Relaxed surfaces of CuGeMg (P4/nmm)

Miller indices refer to the conventional cell with roughly a = 3.9 Å, c = 6.3 Å. A slab's termination, or an adsorbate's site, needn't be the most stable one. Unless it was free, the lattice is the bulk crystal's, which may come from another functional.

A (100) slab (4 Cu, 4 Ge and 4 Mg atoms), relaxed in RPBE:
12
Lattice="4.0365 0 0 0 6.398 0 0 0 20.3748" pbc="T T F"
Ge 1.009 4.928 6.967
Mg 1.009 2.078 7.265
Cu 3.027 6.297 7.333
Ge 3.027 1.572 9.167
Mg 3.027 4.314 9.175
Cu 1.009 6.35 9.172
Cu 3.027 0.048 11.203
Mg 1.009 2.084 11.2
Ge 1.009 4.826 11.208
Cu 1.009 0.101 13.041
Mg 3.027 4.32 13.11
Ge 3.027 1.47 13.408

A (100) slab with CH3 added as an adsorbate (1 C, 8 Cu, 8 Ge, 3 H and 8 Mg atoms), relaxed in RPBE with the first 12 atoms held:
28
Lattice="4.0365 6.398 0 -4.0365 6.398 0 0 0 20.3748" pbc="T T F"
Ge -3.027 4.928 5.717
Ge 1.009 4.928 5.717
Mg 1.009 2.078 6.015
Mg 1.009 8.476 6.015
Cu -1.009 6.297 6.083
Cu 3.027 6.297 6.083
Mg -1.009 4.314 7.925
Cu -3.027 6.35 7.922
Cu 1.009 6.35 7.922
Ge -1.009 7.97 7.917
Ge 3.027 7.97 7.917
Mg -1.009 10.712 7.925
Ge -3.015 4.788 9.909
Ge 0.997 4.788 9.909
Cu -1.009 6.427 9.9
Mg 1.048 2.074 9.955
Cu 3.027 6.398 10.034
Mg 0.97 8.472 9.955
Cu -3.039 6.477 11.694
Cu 1.021 6.477 11.694
Mg -1.009 10.536 11.713
Mg -1.009 4.39 11.833
Ge -1.009 7.76 12.189
Ge 3.027 7.983 12.213
C 3.027 7.617 14.237
H 3.027 6.544 14.462
H -0.109 1.68 14.664
H 2.127 8.078 14.664

A (100) slab with CH3 added as an adsorbate (1 C, 8 Cu, 8 Ge, 3 H and 8 Mg atoms), relaxed in RPBE with the first 12 atoms held:
28
Lattice="4.0365 6.398 0 -4.0365 6.398 0 0 0 20.3748" pbc="T T F"
Ge -3.027 4.928 5.717
Ge 1.009 4.928 5.717
Mg 1.009 2.078 6.015
Mg 1.009 8.476 6.015
Cu -1.009 6.297 6.083
Cu 3.027 6.297 6.083
Mg -1.009 4.314 7.925
Cu -3.027 6.35 7.922
Cu 1.009 6.35 7.922
Ge -1.009 7.97 7.917
Ge 3.027 7.97 7.917
Mg -1.009 10.712 7.925
Ge -3.027 4.882 9.875
Mg 1.01 8.524 9.91
Mg 1.009 2.016 10.016
Ge 1.006 4.775 9.972
Cu -1.006 6.438 9.992
Cu 3.025 6.437 9.994
Cu 1.011 6.516 11.74
Mg -1.141 4.363 11.886
Mg -0.886 10.754 11.874
Cu -3.028 6.398 11.982
Ge -0.981 7.931 12.095
Ge 3.001 7.934 12.097
C -3.003 5.091 13.644
H -2.123 4.474 13.931
H 0.196 10.804 13.901
H -3.041 5.889 14.4
